Relaxed structures from a DFT study of Ti substituting for Si at the coincidence interface of C54 TiSi2(001) with Ti-terminated TiN(111)

They can include metastable forms and reference structures, such as a clean host or a free molecule. Learned potentials proposed many of the starting structures, and made any amorphous part.

A slab (N57Si83Ti119, net moment 9.8 μB), relaxed in r2SCAN with the first 59 atoms held:
259
Lattice="11.873 4.1324 0 2.3153 12.3972 0 0 0 33.44" pbc="T T F"
N 5.993 2.881 12.629
N 10.833 10.036 12.637
N 9.554 12.662 12.638
N 11.152 15.067 12.637
N 1.489 0.721 12.671
N 3.136 3.07 12.661
N 10.489 5.062 12.72
N 7.623 5.269 12.656
N 4.684 5.479 12.679
N 1.853 5.725 12.714
N 12.097 7.457 12.729
N 9.222 7.666 12.7
N 6.315 7.886 12.724
N 3.45 8.088 12.681
N 7.937 10.29 12.687
N 5.061 10.464 12.736
N 2.166 10.709 12.698
N 12.441 12.46 12.67
N 6.671 12.865 12.661
Ti 6.109 4.567 13.722
Ti 10.93 11.698 13.731
Ti 4.564 2.109 13.843
Ti 7.717 6.919 13.849
Ti 9.324 9.356 13.83
Ti 5.141 12.143 13.834
Ti 1.655 2.391 13.873
Ti 8.968 4.285 13.901
Ti 3.227 4.673 13.916
Ti 4.81 7.104 13.888
Ti 1.941 7.447 13.91
Ti 12.232 9.164 13.885
Ti 3.497 9.743 13.884
Ti 8.077 11.992 13.892
Ti 2.341 12.381 13.874
Ti 12.467 14.15 13.855
Ti 9.672 14.332 13.866
Ti 10.572 6.721 13.986
Ti 6.492 9.552 13.988
Si 6.182 6.657 16.047
Si 10.833 9.557 16.049
Si 13.532 13.508 16.039
Si 8.488 13.602 16.032
Si 1.203 1.204 16.094
Si 3.486 2.709 16.054
Si 8.522 5.519 16.061
Si 8.543 10.79 16.062
Si 3.856 11.013 16.078
Si 10.798 15.091 16.07
Ti 6.071 3.892 16.218
Si 3.765 5.577 16.19
Si 1.316 6.602 16.196
Ti 10.915 12.4 16.217
Ti 1.279 3.96 16.28
Ti 10.782 3.991 16.3
Ti 3.899 8.213 16.301
Ti 8.494 8.15 16.286
Ti 6.212 12.269 16.264
Si 6.184 9.599 16.443
Si 10.831 6.714 16.457
Ti 4.488 2.155 6.504
Ti 1.608 2.373 6.51
Ti 8.99 4.333 6.506
Ti 6.106 4.551 6.503
Ti 3.222 4.767 6.507
Ti 10.603 6.722 6.513
Ti 7.722 6.941 6.51
Ti 4.84 7.161 6.512
Ti 1.958 7.377 6.51
Ti 12.215 9.114 6.511
Ti 9.335 9.328 6.511
Ti 6.455 9.549 6.514
Ti 3.575 9.77 6.515
Ti 10.95 11.723 6.502
Ti 8.069 11.939 6.505
Ti 5.189 12.158 6.512
Ti 2.312 12.38 6.511
Ti 12.569 14.12 6.505
Ti 9.687 14.336 6.499
N 2.988 1.429 7.669
N 7.487 3.607 7.662
N 4.602 3.824 7.662
N 1.723 4.041 7.671
N 11.983 5.781 7.675
N 9.105 5.998 7.674
N 6.219 6.217 7.67
N 3.337 6.436 7.67
N 10.717 8.386 7.674
N 7.835 8.604 7.674
N 4.955 8.823 7.676
N 2.077 9.044 7.672
N 12.332 10.782 7.669
N 9.449 10.995 7.667
N 6.569 11.213 7.671
N 3.691 11.435 7.677
N 11.066 13.393 7.661
N 8.183 13.608 7.662
N 12.685 15.787 7.67
Ti 1.488 0.704 8.904
Ti 5.984 2.88 8.884
Ti 3.102 3.097 8.897
Ti 10.485 5.057 8.91
Ti 7.602 5.276 8.893
Ti 4.717 5.49 8.892
Ti 1.841 5.707 8.904
Ti 12.099 7.447 8.909
Ti 9.216 7.665 8.908
Ti 6.334 7.882 8.91
Ti 3.455 8.1 8.91
Ti 10.832 10.054 8.895
Ti 7.947 10.27 8.903
Ti 5.069 10.488 8.909
Ti 2.19 10.711 8.903
Ti 12.447 12.45 8.89
Ti 9.565 12.665 8.885
Ti 6.682 12.879 8.895
Ti 11.183 15.062 8.893
N 4.486 2.15 10.164
N 1.604 2.374 10.188
N 8.989 4.336 10.173
N 6.1 4.553 10.16
N 3.214 4.766 10.177
N 10.604 6.72 10.19
N 7.723 6.94 10.186
N 4.831 7.161 10.185
N 1.955 7.378 10.178
N 12.216 9.111 10.184
N 9.33 9.321 10.183
N 6.448 9.542 10.194
N 3.571 9.765 10.191
N 10.947 11.72 10.165
N 8.058 11.936 10.171
N 5.184 12.152 10.183
N 12.565 14.125 10.172
N 9.678 14.332 10.156
N 14.18 16.515 10.19
Ti 7.493 3.609 11.425
Ti 4.593 3.827 11.432
Ti 6.208 6.224 11.443
Ti 12.336 10.777 11.444
Ti 9.438 10.984 11.431
Ti 11.062 13.397 11.428
Ti 8.186 13.605 11.437
Ti 2.983 1.427 11.451
Ti 1.724 4.044 11.482
Ti 11.985 5.787 11.489
Ti 9.107 5.997 11.475
Ti 3.337 6.426 11.472
Ti 10.723 8.378 11.472
Ti 7.82 8.6 11.484
Ti 4.952 8.828 11.498
Ti 2.057 9.044 11.457
Ti 6.563 11.204 11.478
Ti 3.681 11.436 11.461
Ti 12.684 15.79 11.473
Ti 4.929 1.94 18.231
Ti 12.068 14.343 18.236
Si 7.367 3.343 18.292
Si 2.591 3.356 18.334
Si 4.875 4.689 18.306
Ti 7.313 6.075 18.319
Si 2.539 8.796 18.335
Ti 9.692 10.204 18.319
Si 2.577 11.592 18.327
Si 12.119 11.603 18.309
Si 9.62 12.945 18.289
Si 4.856 12.96 18.302
Si 9.642 4.726 18.384
Ti 2.559 6.075 18.385
Ti 12.092 6.058 18.43
Si 4.997 7.46 18.405
Si 9.688 7.472 18.435
Si 7.311 8.808 18.427
Si 12.011 8.815 18.401
Ti 4.901 10.227 18.407
Si 7.353 11.553 18.359
Si 4.99 3.317 20.425
Si 7.246 12.959 20.432
Si 12 12.97 20.44
Ti 9.656 14.34 20.443
Si 12.066 15.721 20.446
Si 0.158 0.521 20.52
Ti 2.564 1.947 20.468
Si 2.531 4.681 20.49
Si 7.272 4.662 20.465
Ti 4.939 6.051 20.495
Ti 9.684 6.071 20.534
Si 7.35 7.445 20.519
Si 2.59 7.469 20.489
Si 12.085 7.482 20.526
Si 4.904 8.809 20.51
Si 9.662 8.833 20.535
Ti 2.553 10.203 20.478
Ti 7.314 10.213 20.521
Ti 12.063 10.235 20.495
Si 4.952 11.633 20.499
Si 9.726 11.62 20.46
Si 1.357 2.612 22.632
Si 6.119 2.63 22.577
Ti 3.774 4.006 22.587
Ti 8.524 4.006 22.593
Si 1.403 5.376 22.61
Si 6.179 5.391 22.605
Si 10.926 5.413 22.641
Si 3.716 6.764 22.599
Ti 6.122 8.135 22.628
Si 3.758 9.54 22.629
Si 6.059 10.88 22.6
Si 10.812 10.892 22.607
Ti 3.719 12.272 22.637
Ti 8.467 12.274 22.578
Ti 13.225 12.276 22.59
Si 6.126 13.661 22.561
Si 10.877 13.666 22.594
Si 13.18 15.023 22.576
Si 8.474 6.736 22.684
Ti 10.869 8.122 22.675
Si 8.519 9.516 22.663
Si 3.759 2.6 24.695
Ti 10.914 3.995 24.72
Si 3.779 5.392 24.71
Si 6.124 6.74 24.739
Si 1.341 6.751 24.717
Si 6.104 9.56 24.743
Si 8.426 10.921 24.748
Ti 6.095 12.279 24.706
Si 8.475 13.672 24.688
Si 13.25 13.674 24.706
Si 1.465 1.272 24.773
Ti 1.371 4.017 24.787
Ti 6.14 3.993 24.774
Si 8.54 5.337 24.765
Ti 3.74 8.134 24.767
Si 10.885 9.569 24.754
Si 3.659 10.912 24.812
Ti 10.847 12.283 24.772
Si 10.842 15.061 24.772
Si 10.854 6.688 24.89
Ti 8.507 8.153 24.862
Ti 4.997 1.999 26.838
Si 2.788 3.331 26.808
Si 4.85 4.771 26.827
Ti 2.568 6.069 26.835
Si 2.447 8.89 26.809
Ti 9.64 10.248 26.847
Si 12.177 11.512 26.847
Si 9.541 13.123 26.807
Si 7.599 3.436 26.922
Ti 7.315 6.147 26.887
Si 5.051 7.418 26.854
Si 11.894 8.938 26.894
Si 7.142 8.971 26.86
Ti 4.858 10.215 26.894
Si 7.308 11.662 26.877
Si 4.931 12.871 26.875
Ti 12.047 14.259 26.88
Ti 0.449 2.102 26.963
Ti 9.824 4.915 26.954
Si 2.456 11.738 27.013
Si 9.86 7.474 27.147

A slab (N57Si83Ti119, net moment 9.8 μB), relaxed in r2SCAN with the first 59 atoms held:
259
Lattice="11.873 4.1324 0 2.3153 12.3972 0 0 0 33.44" pbc="T T F"
N 5.993 2.881 12.629
N 10.833 10.036 12.637
N 9.554 12.662 12.638
N 11.152 15.067 12.637
N 1.489 0.721 12.671
N 3.136 3.07 12.661
N 10.489 5.062 12.72
N 7.623 5.269 12.656
N 4.684 5.479 12.679
N 1.853 5.725 12.714
N 12.097 7.457 12.729
N 9.222 7.666 12.7
N 6.315 7.886 12.724
N 3.45 8.088 12.681
N 7.937 10.29 12.687
N 5.061 10.464 12.736
N 2.166 10.709 12.698
N 12.441 12.46 12.67
N 6.671 12.865 12.661
Ti 6.109 4.567 13.722
Ti 10.93 11.698 13.731
Ti 4.564 2.109 13.843
Ti 7.717 6.919 13.849
Ti 9.324 9.356 13.83
Ti 5.141 12.143 13.834
Ti 1.655 2.391 13.873
Ti 8.968 4.285 13.901
Ti 3.227 4.673 13.916
Ti 4.81 7.104 13.888
Ti 1.941 7.447 13.91
Ti 12.232 9.164 13.885
Ti 3.497 9.743 13.884
Ti 8.077 11.992 13.892
Ti 2.341 12.381 13.874
Ti 12.467 14.15 13.855
Ti 9.672 14.332 13.866
Ti 10.572 6.721 13.986
Ti 6.492 9.552 13.988
Si 6.182 6.657 16.047
Si 10.833 9.557 16.049
Si 13.532 13.508 16.039
Si 8.488 13.602 16.032
Si 1.203 1.204 16.094
Si 3.486 2.709 16.054
Si 8.522 5.519 16.061
Si 8.543 10.79 16.062
Si 3.856 11.013 16.078
Si 10.798 15.091 16.07
Ti 6.071 3.892 16.218
Si 3.765 5.577 16.19
Si 1.316 6.602 16.196
Ti 10.915 12.4 16.217
Ti 1.279 3.96 16.28
Ti 10.782 3.991 16.3
Ti 3.899 8.213 16.301
Ti 8.494 8.15 16.286
Ti 6.212 12.269 16.264
Si 6.184 9.599 16.443
Si 10.831 6.714 16.457
Ti 4.488 2.155 6.504
Ti 1.608 2.373 6.511
Ti 8.991 4.333 6.507
Ti 6.106 4.551 6.503
Ti 3.222 4.767 6.507
Ti 10.603 6.722 6.513
Ti 7.722 6.941 6.51
Ti 4.84 7.161 6.512
Ti 1.958 7.377 6.51
Ti 12.215 9.114 6.511
Ti 9.335 9.328 6.511
Ti 6.455 9.548 6.514
Ti 3.575 9.77 6.515
Ti 10.95 11.723 6.502
Ti 8.069 11.939 6.505
Ti 5.189 12.158 6.512
Ti 2.312 12.38 6.511
Ti 12.569 14.12 6.505
Ti 9.687 14.336 6.499
N 2.988 1.429 7.669
N 7.487 3.607 7.662
N 4.602 3.824 7.662
N 1.723 4.041 7.671
N 11.983 5.781 7.675
N 9.105 5.998 7.674
N 6.219 6.217 7.67
N 3.337 6.436 7.67
N 10.717 8.386 7.674
N 7.835 8.604 7.674
N 4.955 8.823 7.676
N 2.077 9.044 7.673
N 12.332 10.782 7.669
N 9.449 10.995 7.667
N 6.569 11.213 7.671
N 3.691 11.435 7.677
N 11.066 13.393 7.661
N 8.183 13.608 7.662
N 12.685 15.787 7.67
Ti 1.488 0.704 8.904
Ti 5.985 2.88 8.884
Ti 3.102 3.097 8.897
Ti 10.485 5.057 8.91
Ti 7.602 5.276 8.893
Ti 4.717 5.49 8.892
Ti 1.841 5.707 8.904
Ti 12.099 7.447 8.909
Ti 9.216 7.665 8.908
Ti 6.334 7.882 8.91
Ti 3.455 8.1 8.91
Ti 10.832 10.054 8.895
Ti 7.947 10.27 8.903
Ti 5.069 10.488 8.909
Ti 2.19 10.711 8.903
Ti 12.447 12.45 8.89
Ti 9.565 12.665 8.885
Ti 6.682 12.879 8.895
Ti 11.184 15.062 8.893
N 4.486 2.15 10.164
N 1.604 2.374 10.187
N 8.989 4.336 10.173
N 6.1 4.553 10.16
N 3.214 4.766 10.177
N 10.604 6.72 10.19
N 7.723 6.94 10.186
N 4.831 7.161 10.185
N 1.955 7.378 10.178
N 12.216 9.111 10.184
N 9.33 9.321 10.183
N 6.448 9.542 10.194
N 3.571 9.765 10.191
N 10.947 11.72 10.165
N 8.058 11.936 10.171
N 5.184 12.152 10.183
N 12.565 14.125 10.173
N 9.678 14.332 10.156
N 14.18 16.515 10.19
Ti 7.493 3.609 11.425
Ti 4.593 3.826 11.432
Ti 6.208 6.224 11.443
Ti 12.336 10.777 11.444
Ti 9.438 10.984 11.431
Ti 11.062 13.397 11.429
Ti 8.186 13.605 11.437
Ti 2.983 1.428 11.451
Ti 1.724 4.044 11.482
Ti 11.985 5.787 11.489
Ti 9.107 5.997 11.475
Ti 3.337 6.426 11.472
Ti 10.722 8.378 11.472
Ti 7.82 8.6 11.484
Ti 4.952 8.829 11.498
Ti 2.057 9.044 11.457
Ti 6.563 11.204 11.478
Ti 3.681 11.436 11.461
Ti 12.684 15.79 11.473
Ti 4.929 1.939 18.235
Ti 12.069 14.342 18.233
Si 7.366 3.344 18.292
Si 2.59 3.352 18.333
Si 4.874 4.687 18.309
Ti 7.312 6.079 18.324
Si 2.538 8.793 18.336
Ti 9.692 10.207 18.314
Si 2.577 11.588 18.323
Si 12.118 11.6 18.306
Si 9.619 12.947 18.289
Si 4.856 12.956 18.306
Si 9.642 4.728 18.381
Ti 2.559 6.073 18.385
Ti 12.092 6.055 18.423
Si 4.994 7.459 18.412
Si 9.689 7.477 18.434
Si 7.312 8.812 18.428
Si 12.008 8.812 18.394
Ti 4.9 10.225 18.414
Si 7.354 11.554 18.363
Si 4.994 3.314 20.435
Si 7.24 12.955 20.438
Si 12.003 12.966 20.43
Ti 9.652 14.34 20.443
Si 12.06 15.717 20.44
Si 0.169 0.516 20.507
Ti 2.568 1.943 20.471
Si 2.533 4.678 20.488
Si 7.269 4.666 20.467
Ti 4.933 6.047 20.501
Ti 9.68 6.07 20.529
Si 2.591 7.467 20.49
Si 7.331 7.452 20.535
Si 12.09 7.474 20.512
Si 4.909 8.802 20.523
Si 9.644 8.84 20.52
Ti 2.557 10.199 20.474
Ti 7.31 10.213 20.527
Ti 12.057 10.231 20.489
Si 4.963 11.628 20.512
Si 9.723 11.624 20.459
Si 1.364 2.608 22.626
Si 6.115 2.615 22.594
Ti 3.768 4.006 22.589
Ti 8.526 4.008 22.584
Si 1.404 5.386 22.596
Si 6.181 5.389 22.611
Si 10.934 5.4 22.606
Si 3.717 6.775 22.612
Ti 10.872 8.147 22.628
Si 3.765 9.536 22.633
Si 6.067 10.867 22.637
Si 10.813 10.89 22.602
Ti 3.719 12.272 22.637
Ti 8.469 12.276 22.588
Ti 13.22 12.275 22.587
Si 6.131 13.657 22.572
Si 10.873 13.651 22.578
Si 13.186 15.018 22.565
Si 8.473 6.766 22.666
Ti 6.125 8.16 22.676
Si 8.518 9.546 22.681
Si 3.739 2.607 24.704
Ti 10.896 4.001 24.71
Si 3.778 5.396 24.717
Si 10.889 6.72 24.744
Si 1.341 6.754 24.71
Si 10.871 9.541 24.737
Ti 6.078 12.286 24.717
Si 13.234 13.679 24.697
Si 10.835 15.005 24.69
Si 1.459 1.236 24.812
Ti 1.38 4.014 24.762
Ti 6.145 3.997 24.773
Si 8.565 5.364 24.752
Si 6.109 6.714 24.756
Ti 3.748 8.132 24.787
Si 3.654 10.877 24.773
Si 8.453 10.945 24.762
Ti 10.853 12.287 24.774
Si 8.465 13.618 24.77
Ti 8.487 8.131 24.862
Si 6.141 9.594 24.89
Si 7.449 3.15 26.809
Si 2.667 3.263 26.811
Si 4.816 4.769 26.845
Ti 2.553 6.081 26.836
Si 2.332 8.816 26.808
Si 12.144 11.508 26.826
Ti 11.997 14.281 26.839
Ti 4.94 2.02 26.878
Si 9.68 4.621 26.878
Ti 7.349 6.032 26.851
Ti 12.136 6.066 26.895
Si 5.095 7.344 26.895
Si 9.85 7.312 26.861
Si 11.946 8.861 26.852
Ti 9.679 10.135 26.883
Si 2.507 11.672 26.876
Si 9.391 12.846 26.921
Ti 4.671 10.044 26.964
Ti 7.167 11.362 26.952
Si 4.976 12.802 27.011
Si 7.135 8.803 27.148

A slab (N57Si83Ti119, net moment 9.8 μB), relaxed in r2SCAN with the first 59 atoms held:
259
Lattice="11.873 4.1324 0 2.3153 12.3972 0 0 0 33.44" pbc="T T F"
N 5.993 2.881 12.629
N 10.833 10.036 12.637
N 9.554 12.662 12.638
N 11.152 15.067 12.637
N 1.489 0.721 12.671
N 3.136 3.07 12.661
N 10.489 5.062 12.72
N 7.623 5.269 12.656
N 4.684 5.479 12.679
N 1.853 5.725 12.714
N 12.097 7.457 12.729
N 9.222 7.666 12.7
N 6.315 7.886 12.724
N 3.45 8.088 12.681
N 7.937 10.29 12.687
N 5.061 10.464 12.736
N 2.166 10.709 12.698
N 12.441 12.46 12.67
N 6.671 12.865 12.661
Ti 6.109 4.567 13.722
Ti 10.93 11.698 13.731
Ti 4.564 2.109 13.843
Ti 7.717 6.919 13.849
Ti 9.324 9.356 13.83
Ti 5.141 12.143 13.834
Ti 1.655 2.391 13.873
Ti 8.968 4.285 13.901
Ti 3.227 4.673 13.916
Ti 4.81 7.104 13.888
Ti 1.941 7.447 13.91
Ti 12.232 9.164 13.885
Ti 3.497 9.743 13.884
Ti 8.077 11.992 13.892
Ti 2.341 12.381 13.874
Ti 12.467 14.15 13.855
Ti 9.672 14.332 13.866
Ti 10.572 6.721 13.986
Ti 6.492 9.552 13.988
Si 6.182 6.657 16.047
Si 10.833 9.557 16.049
Si 13.532 13.508 16.039
Si 8.488 13.602 16.032
Si 1.203 1.204 16.094
Si 3.486 2.709 16.054
Si 8.522 5.519 16.061
Si 8.543 10.79 16.062
Si 3.856 11.013 16.078
Si 10.798 15.091 16.07
Ti 6.071 3.892 16.218
Si 3.765 5.577 16.19
Si 1.316 6.602 16.196
Ti 10.915 12.4 16.217
Ti 1.279 3.96 16.28
Ti 10.782 3.991 16.3
Ti 3.899 8.213 16.301
Ti 8.494 8.15 16.286
Ti 6.212 12.269 16.264
Si 6.184 9.599 16.443
Si 10.831 6.714 16.457
Ti 4.488 2.155 6.504
Ti 1.608 2.373 6.511
Ti 8.991 4.333 6.507
Ti 6.106 4.551 6.503
Ti 3.222 4.767 6.507
Ti 10.603 6.722 6.513
Ti 7.722 6.941 6.51
Ti 4.84 7.161 6.512
Ti 1.958 7.377 6.51
Ti 12.215 9.114 6.511
Ti 9.335 9.328 6.511
Ti 6.455 9.548 6.514
Ti 3.575 9.77 6.515
Ti 10.95 11.723 6.502
Ti 8.069 11.939 6.505
Ti 5.189 12.158 6.512
Ti 2.312 12.38 6.511
Ti 12.569 14.12 6.505
Ti 9.687 14.336 6.499
N 2.988 1.429 7.669
N 7.487 3.607 7.662
N 4.602 3.824 7.662
N 1.723 4.041 7.671
N 11.983 5.781 7.675
N 9.105 5.998 7.674
N 6.219 6.217 7.67
N 3.337 6.436 7.67
N 10.717 8.386 7.674
N 7.835 8.604 7.674
N 4.955 8.823 7.676
N 2.077 9.044 7.672
N 12.332 10.782 7.669
N 9.449 10.995 7.667
N 6.569 11.213 7.671
N 3.691 11.435 7.677
N 11.066 13.393 7.661
N 8.183 13.608 7.662
N 12.685 15.787 7.67
Ti 1.488 0.704 8.904
Ti 5.984 2.88 8.884
Ti 3.102 3.097 8.897
Ti 10.485 5.057 8.91
Ti 7.602 5.276 8.893
Ti 4.717 5.49 8.892
Ti 1.841 5.707 8.904
Ti 12.099 7.447 8.909
Ti 9.216 7.665 8.908
Ti 6.334 7.882 8.91
Ti 3.455 8.1 8.91
Ti 10.832 10.054 8.895
Ti 7.947 10.27 8.903
Ti 5.069 10.488 8.909
Ti 2.19 10.711 8.903
Ti 12.447 12.45 8.89
Ti 9.564 12.664 8.885
Ti 6.682 12.879 8.895
Ti 11.183 15.062 8.893
N 4.486 2.15 10.164
N 1.604 2.374 10.188
N 8.989 4.336 10.173
N 6.1 4.553 10.16
N 3.214 4.766 10.177
N 10.604 6.72 10.19
N 7.723 6.94 10.186
N 4.831 7.16 10.185
N 1.955 7.378 10.178
N 12.216 9.111 10.184
N 9.33 9.321 10.183
N 6.448 9.542 10.194
N 3.571 9.765 10.191
N 10.947 11.72 10.165
N 8.058 11.936 10.171
N 5.184 12.152 10.183
N 12.565 14.125 10.172
N 9.678 14.332 10.156
N 14.18 16.515 10.19
Ti 7.493 3.609 11.426
Ti 4.593 3.827 11.432
Ti 6.208 6.224 11.443
Ti 12.336 10.777 11.444
Ti 9.438 10.984 11.431
Ti 11.062 13.397 11.428
Ti 8.186 13.605 11.437
Ti 2.983 1.427 11.451
Ti 1.724 4.044 11.482
Ti 11.985 5.787 11.489
Ti 9.107 5.997 11.475
Ti 3.337 6.426 11.472
Ti 10.722 8.378 11.473
Ti 7.82 8.6 11.484
Ti 4.952 8.829 11.498
Ti 2.056 9.044 11.457
Ti 6.563 11.204 11.478
Ti 3.681 11.436 11.461
Ti 12.684 15.79 11.474
Ti 4.928 1.94 18.235
Ti 12.068 14.341 18.237
Si 7.366 3.347 18.294
Si 2.591 3.354 18.337
Si 4.876 4.691 18.309
Ti 7.313 6.077 18.323
Si 2.536 8.789 18.345
Ti 9.692 10.209 18.311
Si 2.576 11.583 18.325
Si 12.121 11.605 18.308
Si 9.62 12.949 18.285
Si 4.856 12.958 18.304
Si 9.64 4.723 18.381
Ti 2.559 6.075 18.39
Ti 12.091 6.053 18.42
Si 4.994 7.459 18.412
Si 9.685 7.473 18.426
Si 7.312 8.812 18.427
Si 12.01 8.816 18.39
Ti 4.9 10.223 18.415
Si 7.354 11.559 18.363
Si 4.991 3.322 20.43
Si 7.238 12.963 20.445
Si 12.002 12.966 20.441
Ti 9.656 14.339 20.437
Si 12.059 15.719 20.447
Si 0.168 0.518 20.501
Ti 2.573 1.942 20.476
Si 2.53 4.677 20.495
Si 7.264 4.665 20.473
Ti 4.929 6.055 20.504
Ti 9.679 6.07 20.519
Si 2.601 7.467 20.507
Si 7.331 7.452 20.524
Si 12.089 7.474 20.501
Si 4.908 8.802 20.533
Si 9.654 8.841 20.504
Ti 2.556 10.199 20.488
Ti 7.308 10.22 20.523
Ti 12.063 10.229 20.488
Si 4.96 11.628 20.506
Si 9.72 11.623 20.452
Si 1.365 2.633 22.614
Si 6.109 2.619 22.558
Ti 3.77 4 22.597
Ti 8.519 4.008 22.604
Si 1.411 5.392 22.61
Si 6.164 5.412 22.621
Si 10.929 5.396 22.593
Si 8.466 6.748 22.646
Ti 10.877 8.145 22.614
Si 8.517 9.509 22.631
Si 6.053 10.892 22.626
Si 10.821 10.894 22.587
Ti 3.714 12.271 22.617
Ti 8.471 12.271 22.582
Ti 13.224 12.274 22.604
Si 6.126 13.663 22.61
Si 10.873 13.678 22.588
Si 13.18 15.015 22.581
Si 3.715 6.738 22.663
Ti 6.113 8.12 22.675
Si 3.759 9.516 22.653
Si 1.393 1.276 24.718
Ti 6.155 3.994 24.705
Ti 10.897 4.005 24.712
Si 10.874 6.732 24.721
Si 1.362 6.752 24.727
Si 10.893 9.539 24.723
Si 8.457 10.889 24.725
Ti 10.857 12.275 24.739
Si 8.501 13.675 24.7
Si 13.22 13.689 24.723
Si 3.775 2.669 24.784
Ti 1.383 4.002 24.791
Si 3.784 5.345 24.757
Si 8.579 5.395 24.762
Ti 8.487 8.147 24.799
Si 6.128 9.566 24.762
Si 3.672 10.907 24.762
Ti 6.088 12.284 24.785
Si 10.769 15.045 24.784
Si 6.093 6.684 24.882
Ti 3.748 8.149 24.851
Si 9.897 7.466 26.828
Si 11.957 8.91 26.836
Si 2.376 8.965 26.846
Ti 9.68 10.205 26.849
Si 12.145 11.566 26.844
Si 9.587 13.005 26.802
Si 4.791 13.132 26.829
Ti 4.99 1.859 26.883
Si 2.842 3.425 26.94
Si 9.712 4.605 26.867
Ti 5.062 4.9 26.949
Ti 2.547 6.146 26.876
Ti 12.105 6.126 26.862
Si 7.134 8.932 26.897
Ti 4.884 10.241 26.86
Si 7.419 11.515 26.851
Si 2.555 11.651 26.882
Ti 11.969 14.347 26.875
Si 7.261 3.474 26.999
Ti 7.558 6.229 26.956
Si 5.095 7.464 27.137
